Relaxed crystal structures

TiTaCr4 (F-43m), relaxed in r2SCAN:
{"group": "F-43m", "cell": {"a": 6.857}, "sites": [["Ti", "4a", 0, 0, 0], ["Ta", "4c", 0.25, 0.25, 0.25], ["Cr", "16e", 0.6251, 0.6251, 0.6251]]}

TiTa2Cr6 (I41/amd), relaxed in r2SCAN:
{"group": "I4_1/amd", "origin": 1, "cell": {"a": 4.858, "c": 20.602}, "sites": [["Ti", "4a", 0, 0, 0], ["Ta", "8e", 0, 0, 0.3327], ["Cr", "8c", 0, 0.25, 0.125], ["Cr", "16h", 0, 0.2507, 0.4585]]}

Ti2Ta4VCr11 (P-3m1), relaxed in r2SCAN:
{"group": "P-3m1", "cell": {"a": 4.862, "c": 11.966}, "sites": [["Ti", "2d", "1/3", "2/3", 0.293], ["Ta", "2d", "1/3", "2/3", 0.0437], ["Ta", "2c", 0, 0, 0.3753], ["V", "1a", 0, 0, 0], ["Cr", "2d", "1/3", "2/3", 0.6656], ["Cr", "3f", 0.5, 0, 0.5], ["Cr", "6i", 0.1672, 0.8328, 0.8308]]}

TiTa2VCr5 (P-3m1), relaxed in r2SCAN:
{"group": "P-3m1", "cell": {"a": 4.867, "c": 12.039}, "sites": [["Ti", "2d", "1/3", "2/3", 0.2896], ["Ta", "2d", "1/3", "2/3", 0.0422], ["Ta", "2c", 0, 0, 0.374], ["Cr", "1a", 0, 0, 0], ["V", "2d", "1/3", "2/3", 0.6677], ["Cr", "3f", 0.5, 0, 0.5], ["Cr", "6i", 0.166, 0.834, 0.8349]]}

HfTaCr4 (F-43m), relaxed in r2SCAN:
{"group": "F-43m", "cell": {"a": 6.97}, "sites": [["Hf", "4a", 0, 0, 0], ["Ta", "4c", 0.25, 0.25, 0.25], ["Cr", "16e", 0.6248, 0.6248, 0.6248]]}

Ti2Ta4Cr11Si (P-3m1), relaxed in r2SCAN:
{"group": "P-3m1", "cell": {"a": 4.825, "c": 12.035}, "sites": [["Ti", "2d", "1/3", "2/3", 0.291], ["Ta", "2d", "1/3", "2/3", 0.0434], ["Ta", "2c", 0, 0, 0.3746], ["Si", "1a", 0, 0, 0], ["Cr", "2d", "1/3", "2/3", 0.6635], ["Cr", "3f", 0.5, 0, 0.5], ["Cr", "6i", 0.1682, 0.8318, 0.8318]]}

Ti2Ta4VCr11 (P3m1), relaxed in r2SCAN:
{"group": "P3m1", "cell": {"a": 4.863, "c": 11.96}, "sites": [["Ti", "1b", "1/3", "2/3", 0.292], ["Ti", "1a", 0, 0, 0.6216], ["Ta", "1b", "1/3", "2/3", 0.0428], ["Ta", "1a", 0, 0, 0.3746], ["Ta", "1c", "2/3", "1/3", 0.704], ["Ta", "1c", "2/3", "1/3", 0.9556], ["V", "1a", 0, 0, -0.0014], ["Cr", "1b", "1/3", "2/3", 0.6635], ["Cr", "1c", "2/3", "1/3", 0.3329], ["Cr", "3d", 0.4999, 0.5001, 0.4982], ["Cr", "3d", 0.1671, 0.8329, 0.829], ["Cr", "3d", 0.8328, 0.1672, 0.168]]}

Ti3Ta7V2Cr18 (R3m), relaxed in r2SCAN:
{"group": "R3m", "cell": {"a": 4.866, "c": 59.879}, "sites": [["Ti", "3a", 0, 0, 0.5255], ["Ti", "3a", 0, 0, 0.725], ["Ti", "3a", 0, 0, 0.9246], ["Ta", "3a", 0, 0, 0.125], ["Ta", "3a", 0, 0, 0.3246], ["Ta", "3a", 0, 0, 0.0748], ["Ta", "3a", 0, 0, 0.2744], ["Ta", "3a", 0, 0, 0.4757], ["Ta", "3a", 0, 0, 0.6754], ["Ta", "3a", 0, 0, 0.8753], ["V", "3a", 0, 0, -0.0001], ["V", "3a", 0, 0, 0.8003], ["Cr", "3a", 0, 0, 0.2004], ["Cr", "3a", 0, 0, 0.4], ["Cr", "3a", 0, 0, 0.5996], ["Cr", "9b", 0.4995, 0.5005, 0.0998], ["Cr", "9b", 0.4995, 0.5005, 0.2993], ["Cr", "9b", 0.5005, 0.4995, 0.5008], ["Cr", "9b", 0.5005, 0.4995, 0.7003], ["Cr", "9b", 0.5001, 0.4999, 0.9]]}

TiTa2VCr5 (Imm2), relaxed in r2SCAN:
{"group": "Imm2", "cell": {"a": 4.871, "b": 4.904, "c": 20.663}, "sites": [["Ti", "2a", 0, 0, 0], ["Ti", "2a", 0, 0, 0.6638], ["Ta", "2a", 0, 0, 0.333], ["Ta", "2b", 0, 0.5, 0.2476], ["Ta", "2b", 0, 0.5, 0.5815], ["Ta", "2b", 0, 0.5, 0.918], ["V", "4d", 0, 0.2497, 0.7904], ["Cr", "4d", 0, 0.2502, 0.123], ["Cr", "4d", 0, 0.2505, 0.4586], ["Cr", "4c", 0.2487, 0, 0.2051], ["Cr", "4c", 0.2498, 0, 0.5409], ["Cr", "4c", 0.2513, 0, 0.8761]]}

TiTa2VCr5 (R-3m), relaxed in r2SCAN:
{"group": "R-3m", "cell": {"a": 4.875, "c": 36.053}, "sites": [["Ti", "6c", 0, 0, 0.2631], ["Ta", "6c", 0, 0, 0.0424], ["Ta", "6c", 0, 0, 0.1801], ["V", "6c", 0, 0, 0.3887], ["Cr", "3b", 0, 0, 0.5], ["Cr", "9e", 0.5, 0, 0], ["Cr", "18h", 0.503, 0.497, 0.2217]]}
